Relaxed surfaces of Li2SnSi15Y14 (Pmm2)

Miller indices refer to the conventional cell with roughly a = 4.3 Å, b = 3.8 Å, c = 42.1 Å. A slab's termination, or an adsorbate's site, needn't be the most stable one. Unless it was free, the lattice is the bulk crystal's, which may come from another functional.

A (001) slab (2 Li, 15 Si, 1 Sn and 14 Y atoms), relaxed in r2SCAN with the first 24 atoms held:
32
Lattice="3.8408 0 0 0 4.3158 0 0 0 57.0015" pbc="T T F"
Y 1.92 0 13.468
Si 0 2.158 14.144
Si 1.92 2.158 15.741
Y 0 0 16.419
Y 1.92 2.158 18.741
Si 0 0 19.421
Si 1.92 0 21.018
Y 0 2.158 21.701
Y 1.92 0 24.014
Si 0 2.158 24.695
Si 1.92 2.158 26.293
Y 0 0 26.977
Y 1.92 2.158 29.288
Si 0 0 29.972
Si 1.92 0 31.57
Y 0 2.158 32.249
Y 1.92 0 34.566
Si 0 2.158 35.246
Si 1.92 2.158 36.844
Y 0 0 37.522
Y 1.92 2.158 39.848
Si 0 0 40.523
Si 1.92 0 42.117
Y 0 2.158 42.806
Li 1.92 2.158 8.434
Si 0 0 9.002
Si 1.92 0 10.487
Y 0 2.158 11.092
Y 1.92 0 45.141
Si 0 2.158 45.75
Sn 1.92 2.158 47.64
Li 0 0 47.919

A (112) slab (8 Li, 60 Si, 4 Sn and 56 Y atoms), relaxed in r2SCAN with the first 46 atoms held:
128
Lattice="5.7774 0 0 -0.6705 42.5446 0 0 0 26.4579" pbc="T T F"
Si 5.442 19.298 11.203
Sn 2.218 40.735 11.225
Y 2.553 19.975 11.295
Y -0.335 22.265 11.607
Si 0 1.859 11.725
Si 2.553 22.942 11.699
Si 1.277 13.877 11.913
Si 3.83 35.17 11.916
Y 4.165 14.553 12.005
Y 0.941 35.853 12.008
Y 1.277 16.846 12.317
Y 3.83 38.2 12.328
Si 4.165 17.521 12.409
Si 0.941 38.716 12.398
Si 2.889 8.454 12.622
Si -0.335 29.752 12.626
Y 0 9.126 12.714
Y 2.553 30.424 12.717
Li 3.83 42.339 12.891
Li 1.612 0.244 12.953
Y 2.889 11.428 13.027
Y -0.335 32.729 13.031
Si 0 12.101 13.119
Si 2.553 33.397 13.122
Si 4.501 3.1 13.341
Si 1.277 24.332 13.336
Y 1.612 3.638 13.415
Y 4.165 25.006 13.428
Y 4.501 6.009 13.737
Y 1.277 27.301 13.74
Si 1.612 6.679 13.829
Si 4.165 27.975 13.832
Si 2.889 18.911 14.046
Y 0 19.588 14.138
Sn -0.335 40.348 14.068
Y 2.889 21.878 14.45
Si 0 22.555 14.542
Si 3.224 1.472 14.568
Si 4.501 13.49 14.756
Y 1.612 14.166 14.848
Si 1.277 34.783 14.758
Y 4.165 35.466 14.851
Y 4.501 16.459 15.16
Y 1.277 37.814 15.171
Si 4.165 38.329 15.241
Si 1.612 17.134 15.252
Si 3.874 4.096 7.693
Si 0.779 25.051 7.71
Y 0.975 4.579 7.766
Y 3.634 25.756 7.848
Y 3.919 6.9 8.102
Si 1.082 7.55 8.225
Y 0.74 28.004 8.152
Si 3.661 28.728 8.211
Si 2.362 19.614 8.379
Y 5.222 20.315 8.512
Si 2.565 2.342 8.653
Li 5.508 1.672 8.795
Y 2.251 22.603 8.818
Si 5.144 23.359 8.779
Si 3.962 14.215 9.089
Si 0.769 35.474 9.11
Y 1.043 14.92 9.217
Y 3.634 36.157 9.194
Y 3.851 17.199 9.527
Si 0.961 17.941 9.476
Y 0.716 38.453 9.49
Si 3.618 38.979 9.456
Si 5.44 8.837 9.718
Si 2.239 30.079 9.683
Y 2.534 9.534 9.942
Y 5.116 30.788 9.914
Sn 5.042 41.28 9.907
Y 5.433 11.821 10.232
Si 2.553 12.549 10.182
Y 2.218 33.086 10.237
Si 5.123 33.822 10.194
Li 3.452 0.848 10.527
Si 1.293 3.458 10.456
Si 3.852 24.684 10.527
Y 4.155 4.075 10.579
Y 0.947 25.395 10.617
Y 1.261 6.402 10.93
Y 3.834 27.651 10.926
Si 4.171 7.093 11.021
Si 0.955 28.363 11.027
Si 0.323 8.054 15.434
Si 2.878 29.355 15.429
Y 3.23 8.769 15.527
Y 0.002 30.063 15.526
Li 4.311 42.361 15.63
Li 1.41 41.923 15.683
Y 0.332 11.028 15.834
Y 2.89 32.323 15.831
Si 3.205 11.744 15.927
Si -0.018 33.026 15.927
Y 1.616 24.628 16.228
Si 1.978 2.601 16.303
Y 4.871 3.206 16.261
Si 4.497 23.894 16.272
Y 1.939 5.624 16.549
Y 4.501 26.926 16.539
Si 4.83 6.34 16.77
Si 1.599 27.634 16.765
Y 3.202 19.235 16.929
Si 0.316 18.491 16.979
Sn 2.98 39.954 17.143
Y 0.232 21.52 17.236
Si 0.613 1.006 17.401
Si 3.089 22.225 17.364
Y 4.805 13.824 17.637
Li 0.082 40.545 17.644
Si 1.913 13.064 17.672
Si 4.477 34.312 17.665
Y 1.586 35.076 17.664
Li 3.377 0.639 17.875
Y 1.833 16.113 17.94
Y 4.46 37.374 17.991
Si 4.691 16.816 18.075
Si 1.558 37.898 18.147
Si 3.407 7.673 18.246
Si 0.178 28.977 18.244
Y 0.547 8.414 18.299
Y 3.1 29.695 18.306
Y 3.427 10.66 18.602
Y 0.21 31.935 18.605
Si 0.503 11.365 18.742
Si 3.067 32.639 18.749

A (111) slab (8 Li, 60 Si, 4 Sn and 56 Y atoms), relaxed in r2SCAN with the first 46 atoms held:
128
Lattice="5.7774 0 0 2.5534 42.2533 0 0 0 26.6389" pbc="T T F"
Si 1.277 13.875 11.225
Y 4.165 14.556 11.271
Y 1.277 16.864 11.428
Si 4.165 17.544 11.474
Sn 5.442 40.432 11.594
Si 5.777 1.872 11.846
Si 7.054 24.403 11.941
Y 4.165 25.081 11.987
Y 7.054 27.392 12.145
Si 4.165 28.071 12.191
Si 2.889 8.513 12.297
Y 5.777 9.189 12.344
Y 2.889 11.506 12.501
Si 5.777 12.184 12.547
Si 7.054 34.925 12.657
Y 4.165 35.613 12.704
Y 7.054 37.977 12.865
Si 4.165 38.496 12.9
Si 2.889 19.041 13.014
Y 5.777 19.723 13.06
Li 7.054 42.143 13.149
Li 1.612 0.343 13.179
Y 2.889 22.029 13.217
Si 5.777 22.711 13.264
Si 4.501 3.219 13.375
Y 1.612 3.76 13.412
Y 4.501 6.148 13.574
Si 1.612 6.822 13.62
Si 2.889 29.567 13.73
Y 5.777 30.244 13.777
Y 2.889 32.565 13.934
Si 5.777 33.237 13.98
Si 4.501 13.68 14.087
Y 1.612 14.361 14.133
Y 4.501 16.669 14.291
Si 1.612 17.349 14.337
Sn 2.889 40.237 14.457
Si 3.224 1.677 14.708
Si 4.501 24.208 14.804
Y 1.612 24.886 14.85
Y 4.501 27.197 15.007
Si 7.389 27.876 15.053
Si 6.113 8.318 15.16
Y 3.224 8.994 15.206
Y 6.113 11.312 15.364
Si 3.224 11.989 15.41
Si 3.876 3.837 7.672
Y 0.977 4.326 7.712
Y 3.92 6.663 7.893
Si 1.084 7.319 7.973
Si 2.395 29.911 8.07
Y 5.251 30.623 8.154
Y 2.363 32.886 8.313
Si 5.277 33.603 8.315
Si 3.981 14.054 8.396
Y 1.061 14.776 8.486
Y 3.949 17.035 8.64
Si 2.565 2.151 8.745
Si 1.094 17.76 8.65
Li 5.491 1.506 8.918
Si 3.969 24.543 9.104
Y 6.828 25.255 9.186
Y 3.863 27.549 9.339
Si 6.757 28.298 9.254
Si 5.442 8.703 9.375
Y 2.537 9.415 9.552
Si 2.563 12.447 9.588
Y 5.44 11.712 9.68
Si 3.872 35.043 9.701
Y 6.768 35.757 9.876
Si 5.453 19.192 10.05
Y 3.931 38.089 10.022
Si 6.828 38.627 9.954
Y 2.552 19.912 10.234
Sn 2.509 40.953 10.185
Si 2.559 22.95 10.305
Y 5.44 22.221 10.397
Si 1.293 3.382 10.47
Y 4.156 4.011 10.553
Li 3.449 0.796 10.724
Y 1.261 6.352 10.749
Si 4.172 7.048 10.791
Si 5.467 29.731 10.904
Y 2.563 30.45 10.951
Y 5.446 32.721 11.108
Si 2.578 33.433 11.153
Si 4.498 34.733 15.489
Y 7.407 35.454 15.525
Si 6.099 18.839 15.838
Y 4.508 37.866 15.789
Si 7.375 38.375 15.824
Li 4.987 0.102 15.872
Y 3.22 19.554 15.889
Y 6.107 21.827 16.046
Li 4.633 41.9 15.983
Si 3.203 22.541 16.089
Y 4.869 3.522 16.281
Si 1.976 2.914 16.364
Y 1.942 5.942 16.411
Si 4.835 6.673 16.585
Y 3.232 30.057 16.59
Si 6.112 29.33 16.691
Y 6.13 32.379 16.743
Si 3.228 33.097 16.916
Si 1.934 13.431 17.046
Y 4.832 14.174 16.96
Y 1.942 16.486 17.11
Si 4.816 17.212 17.291
Si 0.608 1.405 17.574
Si 1.912 23.978 17.744
Y 4.805 24.726 17.656
Sn 6.179 40.057 17.659
Y 1.839 27.022 17.809
Si 4.699 27.736 17.89
Si 3.416 8.086 17.988
Y 0.556 8.832 17.99
Li 3.371 1.072 18.076
Y 3.44 11.09 18.144
Li 3.277 40.687 18.055
Si 6.296 11.815 18.237
Si 7.589 34.495 18.306
Y 4.746 35.206 18.373
Y 7.666 37.492 18.589
Si 3.394 18.659 18.67
Y 6.315 19.383 18.681
Si 4.749 38.019 18.732
Y 3.421 21.648 18.834
Si 6.276 22.36 18.924

A (113) slab (8 Li, 60 Si, 4 Sn and 56 Y atoms), relaxed in r2SCAN with the first 51 atoms held:
128
Lattice="5.7774 0 0 1.8829 43.0256 0 0 0 26.8919" pbc="T T F"
Y 6.384 38.634 11.394
Si 3.83 24.73 11.483
Si 3.495 39.144 11.498
Y 6.719 25.396 11.619
Y 2.218 33.128 11.734
Si 5.442 19.273 11.833
Si 5.107 33.789 11.869
Y 2.553 19.943 11.97
Y 3.83 27.665 12.083
Si 1.277 13.817 12.183
Si 6.719 28.332 12.219
Li 6.384 42.726 12.229
Li 1.612 0.146 12.32
Y 4.165 14.486 12.32
Y 5.442 22.208 12.432
Si 2.889 8.36 12.533
Si 2.553 22.877 12.569
Y 5.777 9.024 12.669
Y 1.277 16.753 12.783
Si 4.501 2.97 12.897
Si 4.165 17.421 12.919
Y 1.612 3.501 13.006
Y 2.889 11.3 13.134
Si 5.777 11.966 13.27
Sn 2.218 40.663 13.272
Y 4.501 5.846 13.484
Si 1.612 6.509 13.62
Si 3.83 35.064 13.593
Y 6.719 35.739 13.731
Si 5.442 29.611 13.944
Si 3.224 1.264 14.013
Y 2.553 30.275 14.08
Y 3.83 38.06 14.205
Si 1.277 24.156 14.294
Si 6.719 38.57 14.309
Y 4.165 24.822 14.43
Y 5.442 32.554 14.545
Si 2.889 18.699 14.644
Si 2.553 33.215 14.68
Y 5.777 19.369 14.781
Y 1.277 27.091 14.894
Si 4.501 13.243 14.995
Si 4.165 27.758 15.03
Li 3.83 42.152 15.041
Y 1.612 13.912 15.131
Li 6.719 42.597 15.132
Y 2.889 21.634 15.244
Si 6.113 7.786 15.345
Si 5.777 22.303 15.38
Y 3.224 8.45 15.48
Y 4.501 16.179 15.594
Si 3.312 36.077 8.02
Si 2.497 3.148 8.223
Y 6.167 36.744 8.151
Li 0.136 1.82 8.314
Si 4.92 30.662 8.346
Y 1.999 31.351 8.524
Si 6.088 39.559 8.525
Y 3.178 39.005 8.561
Si 6.527 25.218 8.688
Y 3.605 25.911 8.862
Sn 7.41 41.871 8.874
Si 2.36 19.766 9.037
Y 4.789 33.616 8.989
Si 1.907 34.357 8.993
Y 5.216 20.459 9.213
Y 6.406 28.178 9.327
Si 3.516 28.928 9.331
Si 3.973 14.318 9.387
Y 1.053 15.011 9.562
Si 5.589 8.887 9.731
Y 2.24 22.727 9.671
Si 5.126 23.478 9.674
Li 3.292 1.098 9.807
Y 2.669 9.585 9.913
Y 3.85 17.275 10.022
Si 0.96 18.027 10.022
Si 1.322 3.486 10.148
Y 4.212 4.182 10.237
Sn 4.527 41.318 10.166
Y 5.466 11.838 10.372
Si 2.574 12.579 10.374
Y 1.339 6.43 10.657
Si 4.194 7.185 10.745
Si 6.399 35.596 10.814
Y 3.489 36.303 10.951
Si 5.672 1.81 11.14
Si 2.231 30.161 11.159
Y 5.108 30.857 11.281
Si 1.936 2.347 15.745
Si 1.602 16.871 15.709
Y 4.848 2.9 15.845
Y 6.109 10.711 15.934
Si 3.211 11.414 16.053
Y 1.949 5.265 16.256
Sn 5.521 40.049 16.33
Si 4.818 5.966 16.4
Si 7.044 34.411 16.479
Y 4.145 35.166 16.514
Si 2.872 28.998 16.841
Y 5.758 29.744 16.844
Li 2.611 40.446 16.817
Si 0.738 0.597 17.048
Y 6.996 37.412 16.998
Si 4.483 23.55 17.192
Y 1.593 24.302 17.192
Si 4.086 37.952 17.191
Y 2.788 32 17.298
Si 6.093 18.101 17.539
Y 3.202 18.851 17.541
Si 5.649 32.693 17.486
Li 5.458 42.819 17.587
Y 4.392 26.566 17.651
Si 1.471 27.26 17.828
Si 1.928 12.642 17.884
Y 4.814 13.395 17.887
Y 6.003 21.119 18.001
Si 3.548 7.191 18.213
Y 0.659 7.948 18.231
Si 3.081 21.811 18.176
Y 1.835 15.667 18.336
Si 4.691 16.357 18.52
Si 5.12 1.889 18.571
Y 2.227 2.534 18.63
Y 3.45 10.214 18.676
Si 0.529 10.903 18.868
Y 5.085 4.766 19.03
Si 2.145 5.467 19.192

A (113) slab (8 Li, 60 Si, 4 Sn and 56 Y atoms), relaxed in r2SCAN with the first 48 atoms held:
128
Lattice="5.7774 0 0 1.8829 43.0256 0 0 0 26.5709" pbc="T T F"
Y 6.719 25.396 11.298
Y 2.218 33.128 11.413
Si 5.442 19.273 11.512
Si 5.107 33.789 11.548
Y 2.553 19.943 11.649
Y 3.83 27.665 11.762
Si 1.277 13.817 11.862
Si 6.719 28.332 11.898
Li 6.384 42.726 11.908
Li 1.612 0.146 11.999
Y 4.165 14.486 11.999
Y 5.442 22.208 12.111
Si 2.889 8.36 12.212
Si 2.553 22.877 12.248
Y 5.777 9.024 12.348
Y 1.277 16.753 12.462
Si 4.501 2.97 12.576
Si 4.165 17.421 12.598
Y 1.612 3.501 12.685
Y 2.889 11.3 12.813
Si 5.777 11.966 12.949
Sn 2.218 40.663 12.951
Y 4.501 5.846 13.163
Si 1.612 6.509 13.299
Si 3.83 35.064 13.272
Y 6.719 35.739 13.41
Si 5.442 29.611 13.623
Si 3.224 1.264 13.692
Y 2.553 30.275 13.759
Y 3.83 38.06 13.884
Si 1.277 24.156 13.973
Si 6.719 38.57 13.988
Y 4.165 24.822 14.109
Y 5.442 32.554 14.224
Si 2.889 18.699 14.323
Si 2.553 33.215 14.359
Y 5.777 19.369 14.46
Y 1.277 27.091 14.573
Si 4.501 13.243 14.674
Si 4.165 27.758 14.709
Li 3.83 42.152 14.72
Y 1.612 13.912 14.81
Li 6.719 42.597 14.811
Y 2.889 21.634 14.923
Si 6.113 7.786 15.024
Si 5.777 22.303 15.059
Y 3.224 8.45 15.159
Y 4.501 16.179 15.273
Si 3.294 36.103 7.703
Y 6.139 36.76 7.798
Li 5.784 2.144 7.927
Si 2.471 3.23 7.89
Si 4.915 30.673 8.025
Y 1.993 31.358 8.212
Y 3.15 39.113 8.248
Si 6.043 39.491 8.252
Si 6.529 25.218 8.372
Y 3.608 25.909 8.557
Si 2.361 19.766 8.716
Y 4.779 33.63 8.664
Si 1.897 34.381 8.679
Y 5.218 20.458 8.891
Y 6.405 28.179 9.005
Si 3.515 28.932 9.01
Si 3.972 14.321 9.065
Y 1.052 15.013 9.242
Si 5.586 8.902 9.41
Y 2.241 22.726 9.352
Si 5.127 23.475 9.353
Li 2.976 1.204 9.626
Y 2.668 9.597 9.593
Y 3.85 17.276 9.701
Si 0.96 18.027 9.701
Si 1.29 3.547 9.83
Sn 4.878 41.254 9.845
Y 4.183 4.214 9.946
Y 5.466 11.844 10.052
Si 2.575 12.583 10.054
Y 1.335 6.45 10.33
Si 4.194 7.2 10.426
Si 6.396 35.598 10.483
Y 3.484 36.33 10.636
Si 5.66 1.815 10.775
Si 2.231 30.161 10.838
Y 5.114 30.864 10.954
Y 6.404 38.656 11.064
Si 3.533 39.266 11.139
Si 3.84 24.705 11.184
Si 1.985 2.47 15.403
Si 1.602 16.872 15.387
Y 4.864 2.936 15.526
Y 6.109 10.717 15.612
Si 3.21 11.416 15.732
Y 1.948 5.309 15.948
Si 4.825 5.974 16.085
Sn 5.671 40.137 16.104
Si 7.051 34.411 16.165
Y 4.154 35.147 16.176
Si 2.871 28.997 16.519
Y 5.756 29.739 16.522
Si 0.738 0.739 16.614
Y 7.028 37.399 16.643
Si 4.482 23.55 16.871
Y 1.592 24.302 16.871
Si 4.123 37.924 16.915
Y 2.79 31.999 16.979
Li 5.306 42.993 17.105
Si 6.092 18.103 17.218
Y 3.201 18.852 17.219
Si 5.65 32.685 17.158
Y 4.391 26.565 17.33
Si 1.471 27.259 17.507
Si 1.928 12.651 17.561
Y 4.814 13.401 17.564
Sn 2.729 40.072 17.628
Y 6.002 21.119 17.68
Si 3.549 7.222 17.898
Y 0.659 7.971 17.91
Si 3.081 21.811 17.856
Y 1.835 15.671 18.016
Si 4.691 16.361 18.2
Si 5.123 1.862 18.301
Y 2.218 2.621 18.284
Y 3.45 10.23 18.362
Si 0.528 10.917 18.548
Y 5.08 4.806 18.715
Si 2.146 5.5 18.896
Li 2.3 42.521 18.853

A (110) slab (8 Li, 60 Si, 4 Sn and 56 Y atoms), relaxed in r2SCAN with the first 64 atoms held:
128
Lattice="5.7774 0 0 0 42.1558 0 0 0 25.3421" pbc="T T F"
Li 1.612 0.442 10.519
Si 4.501 3.324 10.519
Y 1.612 3.867 10.519
Y 4.501 6.259 10.519
Si 1.612 6.936 10.519
Si 4.501 13.809 10.519
Y 1.612 14.492 10.519
Y 4.501 16.806 10.519
Si 1.612 17.487 10.519
Si 4.501 24.361 10.519
Y 1.612 25.041 10.519
Y 4.501 27.357 10.519
Si 1.612 28.038 10.519
Si 4.501 34.909 10.519
Y 1.612 35.598 10.519
Y 4.501 37.967 10.519
Si 1.612 38.487 10.519
Li 4.501 42.143 10.519
Si 3.224 1.876 11.954
Si 0.335 8.532 11.954
Y 3.224 9.21 11.954
Y 0.335 11.533 11.954
Si 3.224 12.212 11.954
Si 0.335 19.085 11.954
Y 3.224 19.768 11.954
Y 0.335 22.08 11.954
Si 3.224 22.763 11.954
Si 0.335 29.636 11.954
Y 3.224 30.314 11.954
Y 0.335 32.64 11.954
Si 3.224 33.314 11.954
Sn 0.335 40.33 11.954
Li 4.836 0.442 13.388
Si 1.947 3.324 13.388
Y 4.836 3.867 13.388
Y 1.947 6.259 13.388
Si 4.836 6.936 13.388
Si 1.947 13.809 13.388
Y 4.836 14.492 13.388
Y 1.947 16.806 13.388
Si 4.836 17.487 13.388
Si 1.947 24.361 13.388
Y 4.836 25.041 13.388
Y 1.947 27.357 13.388
Si 4.836 28.038 13.388
Si 1.947 34.909 13.388
Y 4.836 35.598 13.388
Y 1.947 37.967 13.388
Si 4.836 38.487 13.388
Li 1.947 42.143 13.388
Si 0.671 1.876 14.823
Si 3.559 8.532 14.823
Y 0.671 9.21 14.823
Y 3.559 11.533 14.823
Si 0.671 12.212 14.823
Si 3.559 19.085 14.823
Y 0.671 19.768 14.823
Y 3.559 22.08 14.823
Si 0.671 22.763 14.823
Si 3.559 29.636 14.823
Y 0.671 30.314 14.823
Y 3.559 32.64 14.823
Si 0.671 33.314 14.823
Sn 3.559 40.33 14.823
Si 1.325 3.379 7.637
Si 4.297 38.388 7.575
Y 4.212 4.014 7.702
Y 1.353 6.282 7.711
Si 4.29 7.012 7.687
Si 1.428 13.791 7.687
Y 4.284 14.516 7.726
Y 1.397 16.784 7.728
Si 4.319 17.509 7.688
Si 1.431 24.338 7.688
Y 4.286 25.063 7.727
Y 1.396 27.33 7.726
Si 4.317 28.055 7.686
Si 1.422 34.819 7.691
Y 4.27 35.547 7.689
Y 1.377 37.817 7.667
Li 2.856 1.119 8.143
Li 5.767 40.706 8.528
Sn 2.858 40.303 8.816
Si 5.705 1.841 8.897
Si 2.88 8.494 9.002
Si 0.007 12.265 8.983
Si 2.901 19.035 8.986
Si 0.012 22.813 8.986
Si 2.898 29.579 8.985
Si 0.003 33.348 9.008
Y 5.76 9.227 9.132
Y 2.882 11.533 9.127
Y 0.001 19.769 9.121
Y 2.89 22.079 9.121
Y 5.775 30.311 9.126
Y 2.881 32.619 9.136
Li 3.122 0.846 15.974
Si 5.09 3.301 16.213
Y 2.204 3.976 16.234
Y 2.28 14.499 16.219
Y 5.17 16.806 16.221
Y 2.281 25.043 16.221
Y 5.17 27.352 16.221
Y 2.246 35.564 16.227
Y 5.081 37.896 16.235
Y 5.095 6.28 16.282
Si 2.239 7.036 16.348
Sn 0.762 40.757 16.283
Si 5.157 13.764 16.35
Si 2.269 17.54 16.357
Si 5.158 24.309 16.357
Si 2.27 28.088 16.352
Si 5.143 34.844 16.36
Si 2.187 38.424 16.354
Li 0.543 1.318 17.635
Y 3.754 9.26 17.613
Y 0.879 11.52 17.618
Y 3.773 19.79 17.615
Y 0.884 22.059 17.615
Y 3.77 30.334 17.619
Y 0.878 32.603 17.616
Si 0.836 8.526 17.665
Si 3.736 12.242 17.655
Si 0.851 19.066 17.654
Si 3.74 22.783 17.654
Si 0.85 29.611 17.655
Si 3.741 33.321 17.663
Si 3.876 2.481 17.967

A (112) slab (8 Li, 60 Si, 4 Sn and 56 Y atoms), relaxed in r2SCAN with the first 46 atoms held:
128
Lattice="5.7774 0 0 -0.6705 42.5446 0 0 0 26.4581" pbc="T T F"
Si 3.83 3.874 11.212
Si 0.606 25.106 11.206
Y 0.941 4.412 11.285
Y 3.495 25.78 11.298
Y 3.83 6.783 11.608
Y 0.606 28.075 11.611
Si 0.941 7.453 11.699
Si 3.495 28.749 11.702
Si 2.218 19.685 11.916
Sn 4.772 41.122 11.939
Y 5.107 20.362 12.008
Y 2.218 22.652 12.32
Si 2.553 2.246 12.438
Si 5.107 23.329 12.412
Si 3.83 14.264 12.626
Si 0.606 35.557 12.629
Y 0.941 14.94 12.718
Y 3.495 36.24 12.722
Y 3.83 17.233 13.03
Y 0.606 38.587 13.042
Si 0.941 17.908 13.122
Si 3.495 39.103 13.112
Si 5.442 8.841 13.336
Si 2.218 30.139 13.339
Y 2.553 9.513 13.427
Y 5.107 30.811 13.431
Li 1.277 0.181 13.605
Li 4.165 0.631 13.666
Y 5.442 11.815 13.741
Y 2.218 33.116 13.745
Si 2.553 12.488 13.832
Si 5.107 33.784 13.835
Si 3.83 24.719 14.049
Si 1.277 3.487 14.055
Y 4.165 4.025 14.128
Y 0.941 25.393 14.141
Y 1.277 6.396 14.451
Si 4.165 7.066 14.542
Y 3.83 27.688 14.453
Si 0.941 28.362 14.545
Si 5.442 19.298 14.759
Sn 2.218 40.735 14.782
Y 2.553 19.975 14.851
Y -0.335 22.265 15.163
Si 0 1.859 15.281
Si 2.553 22.942 15.255
Si 4.917 9.598 7.707
Si 1.718 30.871 7.716
Y 1.998 10.306 7.854
Y 4.573 31.575 7.854
Y 4.89 12.545 8.153
Si 2.035 13.263 8.213
Y 1.676 33.822 8.16
Si 4.595 34.554 8.214
Si 0.624 4.295 8.354
Si 3.304 25.422 8.383
Y 3.519 4.886 8.485
Y 0.385 26.125 8.518
Li 2.09 1.933 8.625
Y 0.615 7.177 8.815
Si 3.507 7.926 8.796
Y 3.191 28.412 8.821
Si 0.306 29.173 8.786
Li 4.655 41.726 8.846
Si 4.906 20.015 9.094
Y 1.985 20.719 9.222
Sn 1.802 41.527 9.155
Si 5.029 2.623 9.415
Y 4.793 23.004 9.529
Si 1.902 23.748 9.479
Si 0.616 14.606 9.693
Si 3.171 35.89 9.692
Y 3.492 15.315 9.919
Y 0.287 36.599 9.919
Si 0.272 39.573 10.11
Y 0.601 17.611 10.231
Si 3.498 18.346 10.186
Y 3.174 38.966 10.218
Si 2.23 9.22 10.532
Si 4.793 30.492 10.53
Y 5.101 9.921 10.626
Y 1.888 31.208 10.625
Li 3.848 0.759 10.839
Li 0.872 0.973 10.847
Y 2.215 12.177 10.932
Y 4.769 33.467 10.933
Si 5.115 12.885 11.028
Si 1.898 34.174 11.027
Si 1.263 13.875 15.432
Si 3.823 35.151 15.443
Y 4.161 14.587 15.532
Y 0.953 35.864 15.541
Y 1.271 16.843 15.841
Si 4.143 17.555 15.931
Y 3.825 38.203 15.918
Si 0.914 38.802 16.037
Y 0.007 9.147 16.229
Y 2.563 30.421 16.225
Si 2.882 8.401 16.271
Si -0.334 29.692 16.273
Y 2.883 11.446 16.543
Y -0.317 32.712 16.517
Si 2.555 33.409 16.739
Si -0.019 12.156 16.775
Si 4.438 3.03 16.915
Y 1.552 3.685 16.941
Y 4.145 25.041 16.932
Si 1.258 24.299 16.983
Y 1.176 27.321 17.241
Y 4.369 6.044 17.251
Si 1.457 6.735 17.355
Si 4.035 28.027 17.369
Li 0.094 0.596 17.623
Y -0.033 19.636 17.64
Si 3.043 1.35 17.704
Si 2.851 18.879 17.679
Li 2.608 41.181 17.651
Y 2.774 21.924 17.946
Sn -0.412 40.227 17.978
Si -0.144 22.626 18.079
Si 4.334 13.507 18.246
Si 1.14 34.688 18.235
Y 1.477 14.232 18.306
Y 4.069 35.331 18.375
Y 4.362 16.481 18.609
Si 1.439 17.186 18.747
Y 1.274 37.676 18.72
Si 4.156 38.049 18.864

A (111) slab (8 Li, 60 Si, 4 Sn and 56 Y atoms), relaxed in r2SCAN with the first 50 atoms held:
128
Lattice="5.7774 0 0 2.5534 42.2533 0 0 0 26.4988" pbc="T T F"
Y 2.889 11.506 11.168
Si 5.777 12.184 11.214
Si 7.054 34.925 11.324
Y 4.165 35.613 11.371
Y 7.054 37.977 11.532
Si 4.165 38.496 11.567
Si 2.889 19.041 11.681
Y 5.777 19.723 11.727
Li 1.612 0.343 11.846
Li 7.054 42.143 11.816
Y 2.889 22.029 11.884
Si 5.777 22.711 11.931
Si 4.501 3.219 12.042
Y 1.612 3.76 12.079
Y 4.501 6.148 12.241
Si 1.612 6.822 12.287
Si 2.889 29.567 12.398
Y 5.777 30.244 12.444
Y 2.889 32.565 12.602
Si 5.777 33.237 12.647
Si 4.501 13.68 12.754
Y 1.612 14.361 12.8
Y 4.501 16.669 12.958
Si 1.612 17.349 13.004
Sn 2.889 40.237 13.124
Si 3.224 1.677 13.375
Si 4.501 24.208 13.471
Y 1.612 24.886 13.517
Y 4.501 27.197 13.674
Si 7.389 27.876 13.72
Si 6.113 8.318 13.827
Y 3.224 8.994 13.873
Y 6.113 11.312 14.031
Si 3.224 11.989 14.077
Si 4.501 34.731 14.187
Y 7.389 35.418 14.234
Y 4.501 37.782 14.395
Si 7.389 38.301 14.43
Si 6.113 18.846 14.544
Y 3.224 19.528 14.59
Li 4.836 0.148 14.709
Y 6.113 21.834 14.747
Li 4.501 41.948 14.678
Si 3.224 22.516 14.793
Si 1.947 3.024 14.905
Y 4.836 3.565 14.942
Y 1.947 5.953 15.104
Si 4.836 6.628 15.15
Si 6.113 29.373 15.26
Y 3.224 30.049 15.306
Si 2.47 2.878 7.363
Li 5.791 1.791 7.546
Si 4 24.556 7.81
Y 6.855 25.269 7.9
Y 3.958 27.531 8.052
Si 6.879 28.256 8.065
Si 5.618 8.724 8.155
Y 2.698 9.442 8.247
Y 5.572 11.695 8.379
Si 2.715 12.416 8.392
Si 3.947 35.042 8.5
Y 6.792 35.718 8.514
Si 6.691 38.485 8.639
Y 3.798 38.106 8.691
Si 5.581 19.186 8.843
Y 2.662 19.897 8.925
Si 2.588 22.94 8.991
Y 5.473 22.193 9.079
Si 1.292 3.442 9.247
Y 4.189 4.118 9.271
Li 2.96 1.092 9.364
Y 1.35 6.387 9.359
Si 4.214 7.153 9.361
Si 5.454 29.7 9.445
Y 2.551 30.421 9.63
Si 2.545 33.471 9.705
Si 1.29 13.839 9.799
Y 5.423 32.737 9.788
Y 4.167 14.559 9.979
Si 4.171 17.594 10.045
Sn 5.509 40.392 10.049
Y 1.275 16.864 10.137
Si 5.66 1.84 10.406
Si 7.074 24.375 10.645
Y 4.169 25.089 10.688
Y 7.055 27.361 10.847
Si 4.175 28.078 10.897
Si 2.91 8.522 10.999
Y 5.784 9.222 11.047
Y 6.121 32.342 15.426
Si 3.211 33.039 15.475
Si 1.937 13.483 15.577
Y 4.834 14.198 15.629
Y 1.942 16.469 15.787
Si 4.815 17.182 15.829
Si 0.704 1.5 16.342
Y 4.839 24.695 16.337
Sn 6.353 40.123 16.323
Si 1.943 23.966 16.43
Y 1.95 27.002 16.499
Y 0.683 8.831 16.685
Si 4.827 27.724 16.678
Si 3.561 8.097 16.766
Y 3.56 11.138 16.847
Li 3.41 0.798 16.944
Si 6.435 11.859 17.033
Si 7.708 34.441 17.124
Y 4.816 35.178 17.05
Y 7.7 37.474 17.218
Y 6.417 19.366 17.396
Si 4.799 38.028 17.415
Si 3.524 18.62 17.484
Y 3.451 21.662 17.549
Si 6.31 22.373 17.631
Y 2.204 3.586 17.738
Sn 3.41 40.249 17.846
Si 5.102 2.847 17.852
Y 5.077 5.809 17.901
Si 2.148 6.523 17.986
Si 3.407 29.153 18.084
Y 6.327 29.875 18.096
Y 3.436 32.136 18.226
Si 6.296 32.842 18.315
Si 5.01 13.305 18.411
Y 2.153 14.029 18.421
Y 5.035 16.292 18.574
Li 0.387 0.577 18.73
Si 2.113 17.003 18.665
